Relaxed surfaces of Y2VGaO6 (P21/c)

Miller indices refer to the conventional cell with roughly a = 7.5 Å, b = 5.3 Å, c = 5.6 Å, beta = 90.1°. A slab's termination, or an adsorbate's site, needn't be the most stable one. Unless it was free, the lattice is the bulk crystal's, which may come from another functional.

A (21-1) slab (12 Ga, 72 O, 12 V and 24 Y atoms), relaxed in r2SCAN:
120
Lattice="7.7222 0 0 0.6751 21.4695 0 0 0 22.9775" pbc="T T F"
O 6.211 10.46 7.725
O 6.549 21.195 7.725
O 1.828 3.118 7.829
O 2.166 13.852 7.829
O 5.75 4.956 7.938
O 6.087 15.69 7.938
O 1.576 8.429 7.974
O 1.913 19.164 7.974
O 3.552 6.481 8.261
O 3.89 17.215 8.261
Y 3.66 4.213 8.567
Y 3.997 14.948 8.567
V 5.428 1.113 8.683
Y 7.634 4.183 8.718
V 5.766 11.847 8.682
Y 7.972 14.918 8.718
O 3.408 0.802 8.821
V 1.573 1.538 8.759
O 3.746 11.537 8.821
V 1.91 12.273 8.759
O 7.29 1.943 8.859
Ga 5.386 6.537 8.888
Y 3.367 9.325 8.946
O 7.628 12.678 8.859
Ga 5.723 17.272 8.888
Y 3.705 20.06 8.946
Ga 1.791 6.832 8.967
Y 7.451 9.132 8.969
Ga 2.128 17.567 8.967
Y 7.788 19.866 8.969
O 7.527 6.671 9.249
O 7.864 17.406 9.249
O 5.329 8.338 9.531
O 5.667 19.072 9.531
O 1.94 5.06 9.808
O 1.366 10.475 9.821
O 2.278 15.795 9.808
O 1.704 21.21 9.821
O 4.81 2.903 9.923
O 5.147 13.638 9.923
O 2.38 7.883 10.446
O 2.717 18.618 10.446
O 5.646 0.271 10.479
O 5.984 11.005 10.479
O 1.766 2.307 10.58
O 5.07 5.688 10.566
O 2.103 13.042 10.58
O 5.408 16.423 10.566
O 7.314 4.001 10.908
O 7.652 14.736 10.909
Y 7.376 1.569 11.135
Y 7.714 12.304 11.135
Y 3.704 1.482 11.325
Y 4.042 12.216 11.325
Ga 1.504 4.012 11.489
Ga 5.365 4.012 11.489
O 7.421 8.767 11.451
V 1.673 9.38 11.489
V 5.534 9.38 11.489
O 3.647 9.992 11.527
Ga 1.842 14.747 11.489
Ga 5.703 14.747 11.489
O 7.758 19.502 11.451
V 2.01 20.115 11.489
V 5.872 20.115 11.489
O 3.985 20.727 11.527
Y 7.026 6.543 11.653
Y 7.364 17.278 11.653
Y 3.355 6.455 11.843
Y 3.692 17.19 11.843
O 3.417 4.023 12.069
O 3.754 14.758 12.069
O 5.66 2.337 12.411
O 1.242 5.718 12.397
O 5.998 13.072 12.411
O 1.58 16.453 12.397
O 0.629 0.142 12.532
O 5.084 7.754 12.499
O 0.966 10.877 12.532
O 5.422 18.489 12.499
O 5.921 5.122 13.055
O 6.258 15.857 13.055
O 1.068 2.964 13.17
O 1.98 8.284 13.157
O 1.406 13.699 13.17
O 2.317 19.019 13.157
O 5.739 10.422 13.447
O 6.076 21.157 13.447
O 3.204 1.354 13.728
O 3.541 12.089 13.728
Ga 1.217 1.193 14.01
Y 7.701 9.434 14.032
Y 3.617 9.628 14.008
Ga 1.555 11.928 14.01
Y 8.038 20.169 14.032
Y 3.955 20.363 14.008
Ga 5.345 1.487 14.09
O 3.44 6.082 14.119
Ga 5.682 12.222 14.09
O 3.778 16.817 14.119
V 1.436 6.487 14.219
O 7.322 7.223 14.156
V 1.773 17.222 14.219
O 7.66 17.957 14.156
Y 3.096 3.842 14.26
V 5.302 6.912 14.295
Y 3.434 14.576 14.26
V 5.64 17.647 14.295
Y 7.071 3.812 14.41
Y 7.408 14.546 14.41
O 7.178 1.544 14.716
O 7.516 12.279 14.716
O 4.981 3.069 15.04
O 1.77 10.331 15.004
O 5.318 13.804 15.04
O 2.107 21.065 15.004
O 1.18 4.907 15.148
O 1.518 15.642 15.148
O 4.857 8.299 15.253
O 5.194 19.034 15.253

A (21-1) slab with H added as an adsorbate (12 Ga, 1 H, 72 O, 12 V and 24 Y atoms, net moment 1 μB), relaxed in r2SCAN with the first 70 atoms held:
121
Lattice="7.7222 0 0 0.6751 21.4695 0 0 0 22.9775" pbc="T T F"
O 6.211 10.46 6.475
O 6.549 21.195 6.475
O 1.828 3.118 6.579
O 2.166 13.852 6.579
O 5.75 4.956 6.688
O 1.576 8.429 6.724
O 6.087 15.69 6.688
O 1.913 19.164 6.724
O 3.552 6.481 7.011
O 3.89 17.215 7.011
Y 3.66 4.213 7.317
Y 3.997 14.948 7.317
V 5.428 1.113 7.433
V 5.766 11.847 7.432
V 1.573 1.538 7.509
Y 7.634 4.183 7.468
V 1.91 12.273 7.509
Y 7.972 14.918 7.468
O 3.408 0.802 7.571
O 7.29 1.943 7.609
Ga 5.386 6.537 7.638
O 3.746 11.537 7.571
O 7.628 12.678 7.609
Ga 5.723 17.272 7.638
Ga 1.791 6.832 7.717
Y 7.451 9.132 7.719
Y 3.367 9.325 7.696
Ga 2.128 17.567 7.717
Y 7.788 19.866 7.719
Y 3.705 20.06 7.696
O 7.527 6.671 7.999
O 7.864 17.406 7.999
O 5.329 8.338 8.281
O 5.667 19.072 8.281
O 1.94 5.06 8.558
O 1.366 10.475 8.571
O 2.278 15.795 8.558
O 1.704 21.21 8.571
O 4.81 2.903 8.673
O 5.147 13.638 8.673
O 5.646 0.271 9.229
O 2.38 7.883 9.196
O 5.984 11.005 9.229
O 2.717 18.618 9.196
O 1.766 2.307 9.33
O 5.07 5.688 9.316
O 2.103 13.042 9.33
O 5.408 16.423 9.316
O 7.314 4.001 9.658
O 7.652 14.736 9.659
Y 7.376 1.569 9.885
Y 7.714 12.304 9.885
Y 3.704 1.482 10.075
Y 4.042 12.216 10.075
Ga 1.504 4.012 10.239
Ga 5.365 4.012 10.239
O 7.421 8.767 10.201
V 1.673 9.38 10.239
V 5.534 9.38 10.239
Ga 1.842 14.747 10.239
Ga 5.703 14.747 10.239
O 7.758 19.502 10.201
V 2.01 20.115 10.239
V 5.872 20.115 10.239
O 3.647 9.992 10.277
O 3.985 20.727 10.277
Y 7.026 6.543 10.403
Y 7.364 17.278 10.403
Y 3.355 6.455 10.593
Y 3.692 17.19 10.593
O 3.419 4.017 10.818
O 3.754 14.764 10.818
O 1.243 5.715 11.147
O 5.986 13.067 11.149
O 1.587 16.472 11.134
O 5.662 2.323 11.162
O 5.091 7.746 11.242
O 0.63 0.143 11.28
O 0.953 10.877 11.282
O 5.405 18.506 11.292
O 5.923 5.11 11.804
O 6.239 15.875 11.793
O 1.076 2.961 11.92
O 1.98 8.284 11.909
O 1.379 13.746 11.933
O 2.325 19.029 11.897
O 5.738 10.424 12.205
O 6.079 21.131 12.239
O 3.499 12.087 12.445
O 3.213 1.331 12.464
Y 3.965 20.338 12.725
Ga 1.233 1.19 12.757
Ga 5.356 1.477 12.844
Y 7.706 9.434 12.785
Y 3.6 9.657 12.76
Ga 1.536 11.958 12.75
Ga 5.714 12.217 12.83
O 7.664 17.961 12.836
Y 8.069 20.159 12.769
O 3.441 6.078 12.866
O 7.322 7.218 12.908
O 3.786 16.826 12.85
Y 3.104 3.847 13.009
V 1.435 6.489 12.967
V 5.3 6.92 13.046
Y 3.429 14.57 13.012
V 1.779 17.211 12.964
V 5.685 17.558 13.102
Y 7.078 3.81 13.161
Y 7.343 14.613 13.262
O 7.194 1.535 13.467
O 7.521 12.317 13.483
O 1.751 10.342 13.75
O 2.145 21.054 13.742
O 4.985 3.056 13.79
O 5.281 13.749 13.787
O 1.185 4.902 13.896
O 1.54 15.676 13.913
O 4.843 8.304 13.994
O 5.243 18.902 13.988
H 6.141 16.364 14.256

A (21-1) slab with H added as an adsorbate (12 Ga, 1 H, 72 O, 12 V and 24 Y atoms, net moment 0.1 μB), relaxed in r2SCAN with the first 70 atoms held:
121
Lattice="7.7222 0 0 0.6751 21.4695 0 0 0 22.9775" pbc="T T F"
O 6.211 10.46 6.475
O 6.549 21.195 6.475
O 1.828 3.118 6.579
O 2.166 13.852 6.579
O 5.75 4.956 6.688
O 1.576 8.429 6.724
O 6.087 15.69 6.688
O 1.913 19.164 6.724
O 3.552 6.481 7.011
O 3.89 17.215 7.011
Y 3.66 4.213 7.317
Y 3.997 14.948 7.317
V 5.428 1.113 7.433
V 5.766 11.847 7.432
V 1.573 1.538 7.509
Y 7.634 4.183 7.468
V 1.91 12.273 7.509
Y 7.972 14.918 7.468
O 3.408 0.802 7.571
O 7.29 1.943 7.609
Ga 5.386 6.537 7.638
O 3.746 11.537 7.571
O 7.628 12.678 7.609
Ga 5.723 17.272 7.638
Ga 1.791 6.832 7.717
Y 7.451 9.132 7.719
Y 3.367 9.325 7.696
Ga 2.128 17.567 7.717
Y 7.788 19.866 7.719
Y 3.705 20.06 7.696
O 7.527 6.671 7.999
O 7.864 17.406 7.999
O 5.329 8.338 8.281
O 5.667 19.072 8.281
O 1.94 5.06 8.558
O 1.366 10.475 8.571
O 2.278 15.795 8.558
O 1.704 21.21 8.571
O 4.81 2.903 8.673
O 5.147 13.638 8.673
O 5.646 0.271 9.229
O 2.38 7.883 9.196
O 5.984 11.005 9.229
O 2.717 18.618 9.196
O 1.766 2.307 9.33
O 5.07 5.688 9.316
O 2.103 13.042 9.33
O 5.408 16.423 9.316
O 7.314 4.001 9.658
O 7.652 14.736 9.659
Y 7.376 1.569 9.885
Y 7.714 12.304 9.885
Y 3.704 1.482 10.075
Y 4.042 12.216 10.075
Ga 1.504 4.012 10.239
Ga 5.365 4.012 10.239
O 7.421 8.767 10.201
V 1.673 9.38 10.239
V 5.534 9.38 10.239
Ga 1.842 14.747 10.239
Ga 5.703 14.747 10.239
O 7.758 19.502 10.201
V 2.01 20.115 10.239
V 5.872 20.115 10.239
O 3.647 9.992 10.277
O 3.985 20.727 10.277
Y 7.026 6.543 10.403
Y 7.364 17.278 10.403
Y 3.355 6.455 10.593
Y 3.692 17.19 10.593
O 3.42 4.023 10.818
O 3.754 14.76 10.836
O 1.24 5.712 11.145
O 1.588 16.492 11.11
O 5.665 2.341 11.16
O 5.082 7.761 11.248
O 6.02 13.093 11.154
O 0.634 0.152 11.279
O 1.066 10.888 11.318
O 5.4 18.518 11.274
O 5.919 5.137 11.826
O 1.346 13.686 11.833
O 6.27 15.891 11.842
O 1.078 2.964 11.922
O 1.991 8.258 11.897
O 2.319 19.044 11.897
O 5.727 10.356 12.098
O 6.074 21.156 12.2
O 3.655 12.039 12.403
O 3.218 1.354 12.474
Y 3.583 9.666 12.701
Ga 1.226 1.197 12.759
Ga 5.337 1.496 12.839
Y 7.72 9.561 12.77
Ga 5.596 12.198 12.796
Y 8.048 20.182 12.779
Y 3.953 20.363 12.752
O 3.463 6.084 12.857
V 1.411 6.529 12.946
O 7.301 7.249 12.88
O 3.775 16.816 12.871
V 1.743 17.228 12.943
O 7.631 17.996 12.854
Y 3.093 3.865 13.013
V 5.301 6.946 12.998
V 5.615 17.629 12.991
Ga 1.598 12.022 13.058
Y 7.402 14.431 13.136
Y 3.356 14.5 13.056
Y 7.089 3.806 13.159
O 7.387 12.084 13.422
O 7.177 1.542 13.461
O 4.985 3.086 13.785
O 1.811 10.293 13.796
O 5.306 13.828 13.755
O 1.42 15.703 13.848
O 2.125 21.079 13.756
O 1.175 4.929 13.886
O 4.84 8.264 13.969
O 5.202 18.983 13.978
H 2.025 13.083 14.244

A (21-1) slab with H added as an adsorbate (12 Ga, 1 H, 72 O, 12 V and 24 Y atoms, net moment 1 μB), relaxed in r2SCAN with the first 70 atoms held:
121
Lattice="7.7222 0 0 0.6751 21.4695 0 0 0 22.9775" pbc="T T F"
O 6.211 10.46 6.475
O 6.549 21.195 6.475
O 1.828 3.118 6.579
O 2.166 13.852 6.579
O 5.75 4.956 6.688
O 1.576 8.429 6.724
O 6.087 15.69 6.688
O 1.913 19.164 6.724
O 3.552 6.481 7.011
O 3.89 17.215 7.011
Y 3.66 4.213 7.317
Y 3.997 14.948 7.317
V 5.428 1.113 7.433
V 5.766 11.847 7.432
V 1.573 1.538 7.509
Y 7.634 4.183 7.468
V 1.91 12.273 7.509
Y 7.972 14.918 7.468
O 3.408 0.802 7.571
O 7.29 1.943 7.609
Ga 5.386 6.537 7.638
O 3.746 11.537 7.571
O 7.628 12.678 7.609
Ga 5.723 17.272 7.638
Ga 1.791 6.832 7.717
Y 7.451 9.132 7.719
Y 3.367 9.325 7.696
Ga 2.128 17.567 7.717
Y 7.788 19.866 7.719
Y 3.705 20.06 7.696
O 7.527 6.671 7.999
O 7.864 17.406 7.999
O 5.329 8.338 8.281
O 5.667 19.072 8.281
O 1.94 5.06 8.558
O 1.366 10.475 8.571
O 2.278 15.795 8.558
O 1.704 21.21 8.571
O 4.81 2.903 8.673
O 5.147 13.638 8.673
O 5.646 0.271 9.229
O 2.38 7.883 9.196
O 5.984 11.005 9.229
O 2.717 18.618 9.196
O 1.766 2.307 9.33
O 5.07 5.688 9.316
O 2.103 13.042 9.33
O 5.408 16.423 9.316
O 7.314 4.001 9.658
O 7.652 14.736 9.659
Y 7.376 1.569 9.885
Y 7.714 12.304 9.885
Y 3.704 1.482 10.075
Y 4.042 12.216 10.075
Ga 1.504 4.012 10.239
Ga 5.365 4.012 10.239
O 7.421 8.767 10.201
V 1.673 9.38 10.239
V 5.534 9.38 10.239
Ga 1.842 14.747 10.239
Ga 5.703 14.747 10.239
O 7.758 19.502 10.201
V 2.01 20.115 10.239
V 5.872 20.115 10.239
O 3.647 9.992 10.277
O 3.985 20.727 10.277
Y 7.026 6.543 10.403
Y 7.364 17.278 10.403
Y 3.355 6.455 10.593
Y 3.692 17.19 10.593
O 3.42 4.031 10.815
O 3.755 14.742 10.812
O 1.242 5.722 11.145
O 5.671 2.336 11.162
O 6.015 13.077 11.174
O 1.588 16.445 11.162
O 5.4 18.485 11.248
O 0.616 0.124 11.292
O 5.083 7.757 11.25
O 0.976 10.892 11.283
O 5.919 5.124 11.808
O 6.21 15.834 11.798
O 1.077 2.966 11.911
O 1.977 8.292 11.906
O 2.319 19.005 11.875
O 1.437 13.732 11.988
O 5.746 10.409 12.193
O 6.101 21.122 12.234
O 3.233 1.365 12.443
O 3.565 12.088 12.476
Ga 1.233 1.2 12.737
Ga 5.358 1.463 12.835
Y 7.711 9.425 12.776
Y 3.62 9.619 12.759
Ga 1.558 11.934 12.772
Ga 5.67 12.202 12.837
O 7.636 17.906 12.755
Y 3.972 20.332 12.778
O 3.44 6.083 12.869
O 7.325 7.222 12.907
O 3.76 16.825 12.878
Y 8.109 20.128 12.87
Y 3.114 3.828 13.005
V 1.437 6.473 12.973
V 5.304 6.908 13.045
Y 3.472 14.602 12.986
V 1.738 17.268 13.043
V 5.641 17.637 13.038
Y 7.354 14.543 13.138
Y 7.07 3.796 13.159
O 7.194 1.547 13.464
O 7.505 12.29 13.464
O 4.99 3.056 13.788
O 1.775 10.343 13.757
O 5.317 13.801 13.788
O 2.172 21.118 13.751
O 1.184 4.899 13.896
O 1.486 15.777 13.883
O 4.856 8.297 14.003
O 5.264 19.008 14.016
H 1.816 18.487 14.213

A (21-1) slab with H added as an adsorbate (12 Ga, 1 H, 72 O, 12 V and 24 Y atoms, net moment 0.2 μB), relaxed in r2SCAN with the first 70 atoms held:
121
Lattice="7.7222 0 0 0.6751 21.4695 0 0 0 22.9775" pbc="T T F"
O 6.211 10.46 6.475
O 6.549 21.195 6.475
O 1.828 3.118 6.579
O 2.166 13.852 6.579
O 5.75 4.956 6.688
O 1.576 8.429 6.724
O 6.087 15.69 6.688
O 1.913 19.164 6.724
O 3.552 6.481 7.011
O 3.89 17.215 7.011
Y 3.66 4.213 7.317
Y 3.997 14.948 7.317
V 5.428 1.113 7.433
V 5.766 11.847 7.432
V 1.573 1.538 7.509
Y 7.634 4.183 7.468
V 1.91 12.273 7.509
Y 7.972 14.918 7.468
O 3.408 0.802 7.571
O 7.29 1.943 7.609
Ga 5.386 6.537 7.638
O 3.746 11.537 7.571
O 7.628 12.678 7.609
Ga 5.723 17.272 7.638
Ga 1.791 6.832 7.717
Y 7.451 9.132 7.719
Y 3.367 9.325 7.696
Ga 2.128 17.567 7.717
Y 7.788 19.866 7.719
Y 3.705 20.06 7.696
O 7.527 6.671 7.999
O 7.864 17.406 7.999
O 5.329 8.338 8.281
O 5.667 19.072 8.281
O 1.94 5.06 8.558
O 1.366 10.475 8.571
O 2.278 15.795 8.558
O 1.704 21.21 8.571
O 4.81 2.903 8.673
O 5.147 13.638 8.673
O 5.646 0.271 9.229
O 2.38 7.883 9.196
O 5.984 11.005 9.229
O 2.717 18.618 9.196
O 1.766 2.307 9.33
O 5.07 5.688 9.316
O 2.103 13.042 9.33
O 5.408 16.423 9.316
O 7.314 4.001 9.658
O 7.652 14.736 9.659
Y 7.376 1.569 9.885
Y 7.714 12.304 9.885
Y 3.704 1.482 10.075
Y 4.042 12.216 10.075
Ga 1.504 4.012 10.239
Ga 5.365 4.012 10.239
O 7.421 8.767 10.201
V 1.673 9.38 10.239
V 5.534 9.38 10.239
Ga 1.842 14.747 10.239
Ga 5.703 14.747 10.239
O 7.758 19.502 10.201
V 2.01 20.115 10.239
V 5.872 20.115 10.239
O 3.647 9.992 10.277
O 3.985 20.727 10.277
Y 7.026 6.543 10.403
Y 7.364 17.278 10.403
Y 3.355 6.455 10.593
Y 3.692 17.19 10.593
O 3.419 3.997 10.831
O 3.753 14.756 10.82
O 1.247 5.724 11.145
O 1.583 16.458 11.141
O 5.657 2.316 11.177
O 5.995 13.067 11.163
O 5.087 7.754 11.251
O 0.955 10.877 11.284
O 5.389 18.5 11.302
O 0.576 0.133 11.364
O 5.919 5.115 11.797
O 6.248 15.852 11.8
O 1.014 3.015 11.877
O 1.985 8.282 11.909
O 1.397 13.694 11.904
O 2.298 19.026 11.971
O 5.738 10.423 12.211
O 6.069 21.217 12.262
O 3.527 12.089 12.484
O 3.058 1.288 12.56
Ga 1.174 1.275 12.699
Y 7.93 20.026 12.65
Y 3.997 20.336 12.693
Y 7.703 9.415 12.772
Y 3.612 9.635 12.757
Ga 1.548 11.92 12.76
Ga 5.701 12.22 12.845
Ga 5.486 1.52 12.886
O 3.473 6.068 12.868
O 7.308 7.203 12.916
O 3.788 16.794 12.89
O 7.635 17.884 12.895
Y 3.108 3.859 13.026
V 1.47 6.514 12.969
Y 3.429 14.543 13.01
V 1.794 17.196 12.98
V 5.304 6.924 13.053
V 5.616 17.599 13.059
Y 7.113 3.925 13.191
Y 7.42 14.548 13.153
O 7.525 12.29 13.479
O 7.281 1.636 13.589
O 4.996 3.047 13.805
O 1.761 10.318 13.754
O 5.323 13.797 13.793
O 1.236 4.881 13.929
O 1.534 15.597 13.913
O 2.005 20.946 13.912
O 4.846 8.301 14.01
O 5.224 19.06 13.979
H 1.925 21.23 14.827

A (21-1) slab (12 Ga, 72 O, 12 V and 24 Y atoms), relaxed in HSE06+D4 with the first 70 atoms held:
120
Lattice="7.7222 0 0 0.6751 21.4695 0 0 0 22.9775" pbc="T T F"
O 6.211 10.46 6.475
O 6.549 21.195 6.475
O 1.828 3.118 6.579
O 2.166 13.852 6.579
O 5.75 4.956 6.688
O 1.576 8.429 6.724
O 6.087 15.69 6.688
O 1.913 19.164 6.724
O 3.552 6.481 7.011
O 3.89 17.215 7.011
Y 3.66 4.213 7.317
Y 3.997 14.948 7.317
V 5.428 1.113 7.433
V 5.766 11.847 7.432
V 1.573 1.538 7.509
Y 7.634 4.183 7.468
V 1.91 12.273 7.509
Y 7.972 14.918 7.468
O 3.408 0.802 7.571
O 7.29 1.943 7.609
Ga 5.386 6.537 7.638
O 3.746 11.537 7.571
O 7.628 12.678 7.609
Ga 5.723 17.272 7.638
Ga 1.791 6.832 7.717
Y 7.451 9.132 7.719
Y 3.367 9.325 7.696
Ga 2.128 17.567 7.717
Y 7.788 19.866 7.719
Y 3.705 20.06 7.696
O 7.527 6.671 7.999
O 7.864 17.406 7.999
O 5.329 8.338 8.281
O 5.667 19.072 8.281
O 1.94 5.06 8.558
O 1.366 10.475 8.571
O 2.278 15.795 8.558
O 1.704 21.21 8.571
O 4.81 2.903 8.673
O 5.147 13.638 8.673
O 5.646 0.271 9.229
O 2.38 7.883 9.196
O 5.984 11.005 9.229
O 2.717 18.618 9.196
O 1.766 2.307 9.33
O 5.07 5.688 9.316
O 2.103 13.042 9.33
O 5.408 16.423 9.316
O 7.314 4.001 9.658
O 7.652 14.736 9.659
Y 7.376 1.569 9.885
Y 7.714 12.304 9.885
Y 3.704 1.482 10.075
Y 4.042 12.216 10.075
Ga 1.504 4.012 10.239
Ga 5.365 4.012 10.239
O 7.421 8.767 10.201
V 1.673 9.38 10.239
V 5.534 9.38 10.239
Ga 1.842 14.747 10.239
Ga 5.703 14.747 10.239
O 7.758 19.502 10.201
V 2.01 20.115 10.239
V 5.872 20.115 10.239
O 3.647 9.992 10.277
O 3.985 20.727 10.277
Y 7.026 6.543 10.403
Y 7.364 17.278 10.403
Y 3.355 6.455 10.593
Y 3.692 17.19 10.593
O 3.42 4.03 10.814
O 3.757 14.765 10.814
O 5.662 2.337 11.139
O 1.242 5.722 11.129
O 6 13.072 11.139
O 1.58 16.457 11.129
O 5.081 7.755 11.222
O 5.419 18.49 11.221
O 0.627 0.138 11.259
O 0.964 10.873 11.259
O 5.934 5.129 11.806
O 6.272 15.864 11.806
O 1.081 2.959 11.905
O 1.982 8.293 11.902
O 1.418 13.693 11.905
O 2.32 19.028 11.902
O 5.741 10.421 12.175
O 6.078 21.156 12.175
O 3.21 1.355 12.45
O 3.547 12.09 12.45
Ga 1.225 1.186 12.726
Y 3.618 9.63 12.746
Ga 1.562 11.921 12.726
Y 3.956 20.364 12.746
Ga 5.346 1.49 12.808
O 3.435 6.075 12.84
Y 7.702 9.438 12.753
Ga 5.684 12.225 12.808
O 3.773 16.81 12.84
Y 8.039 20.173 12.753
V 1.429 6.485 12.937
O 7.328 7.24 12.878
V 1.766 17.22 12.937
O 7.666 17.975 12.878
Y 3.098 3.846 12.984
V 5.3 6.918 13.014
Y 3.435 14.581 12.984
V 5.637 17.653 13.013
Y 7.088 3.794 13.121
Y 7.426 14.529 13.121
O 7.18 1.548 13.422
O 7.518 12.283 13.422
O 4.986 3.077 13.747
O 1.767 10.336 13.722
O 5.323 13.812 13.747
O 2.104 21.071 13.722
O 1.173 4.897 13.855
O 1.511 15.631 13.855
O 4.84 8.309 13.965
O 5.177 19.044 13.965

A (21-1) slab with H added as an adsorbate (12 Ga, 1 H, 72 O, 12 V and 24 Y atoms, net moment 1 μB), relaxed in HSE06+D4 with the first 70 atoms held:
121
Lattice="7.7222 0 0 0.6751 21.4695 0 0 0 22.9775" pbc="T T F"
O 6.211 10.46 6.475
O 6.549 21.195 6.475
O 1.828 3.118 6.579
O 2.166 13.852 6.579
O 5.75 4.956 6.688
O 1.576 8.429 6.724
O 6.087 15.69 6.688
O 1.913 19.164 6.724
O 3.552 6.481 7.011
O 3.89 17.215 7.011
Y 3.66 4.213 7.317
Y 3.997 14.948 7.317
V 5.428 1.113 7.433
V 5.766 11.847 7.432
V 1.573 1.538 7.509
Y 7.634 4.183 7.468
V 1.91 12.273 7.509
Y 7.972 14.918 7.468
O 3.408 0.802 7.571
O 7.29 1.943 7.609
Ga 5.386 6.537 7.638
O 3.746 11.537 7.571
O 7.628 12.678 7.609
Ga 5.723 17.272 7.638
Ga 1.791 6.832 7.717
Y 7.451 9.132 7.719
Y 3.367 9.325 7.696
Ga 2.128 17.567 7.717
Y 7.788 19.866 7.719
Y 3.705 20.06 7.696
O 7.527 6.671 7.999
O 7.864 17.406 7.999
O 5.329 8.338 8.281
O 5.667 19.072 8.281
O 1.94 5.06 8.558
O 1.366 10.475 8.571
O 2.278 15.795 8.558
O 1.704 21.21 8.571
O 4.81 2.903 8.673
O 5.147 13.638 8.673
O 5.646 0.271 9.229
O 2.38 7.883 9.196
O 5.984 11.005 9.229
O 2.717 18.618 9.196
O 1.766 2.307 9.33
O 5.07 5.688 9.316
O 2.103 13.042 9.33
O 5.408 16.423 9.316
O 7.314 4.001 9.658
O 7.652 14.736 9.659
Y 7.376 1.569 9.885
Y 7.714 12.304 9.885
Y 3.704 1.482 10.075
Y 4.042 12.216 10.075
Ga 1.504 4.012 10.239
Ga 5.365 4.012 10.239
O 7.421 8.767 10.201
V 1.673 9.38 10.239
V 5.534 9.38 10.239
Ga 1.842 14.747 10.239
Ga 5.703 14.747 10.239
O 7.758 19.502 10.201
V 2.01 20.115 10.239
V 5.872 20.115 10.239
O 3.647 9.992 10.277
O 3.985 20.727 10.277
Y 7.026 6.543 10.403
Y 7.364 17.278 10.403
Y 3.355 6.455 10.593
Y 3.692 17.19 10.593
O 3.422 4.023 10.814
O 3.756 14.775 10.814
O 5.663 2.322 11.141
O 1.243 5.718 11.131
O 5.984 13.064 11.125
O 1.587 16.48 11.119
O 5.089 7.745 11.213
O 0.628 0.138 11.259
O 0.951 10.873 11.26
O 5.407 18.502 11.272
O 5.936 5.116 11.805
O 6.256 15.88 11.783
O 1.091 2.954 11.91
O 1.981 8.293 11.903
O 1.387 13.748 11.922
O 2.325 19.04 11.892
O 5.74 10.425 12.179
O 6.081 21.126 12.219
O 3.218 1.32 12.435
O 3.497 12.086 12.417
Ga 1.238 1.184 12.726
Y 3.597 9.666 12.74
Ga 1.538 11.959 12.718
Y 8.07 20.159 12.737
Y 3.962 20.345 12.697
Ga 5.356 1.478 12.813
O 3.435 6.071 12.838
Y 7.706 9.438 12.752
Ga 5.721 12.222 12.798
O 3.788 16.825 12.824
O 7.663 17.978 12.814
V 1.427 6.489 12.938
O 7.327 7.234 12.881
V 1.775 17.211 12.938
Y 3.104 3.854 12.984
V 5.294 6.929 13.015
Y 3.429 14.576 12.986
Y 7.094 3.793 13.123
V 5.682 17.563 13.076
Y 7.353 14.614 13.233
O 7.194 1.536 13.426
O 7.522 12.331 13.444
O 4.986 3.06 13.749
O 1.743 10.349 13.716
O 5.28 13.753 13.744
O 2.145 21.055 13.709
O 1.177 4.893 13.855
O 1.54 15.668 13.876
O 5.23 18.896 13.946
O 4.821 8.317 13.953
H 6.135 16.378 14.225
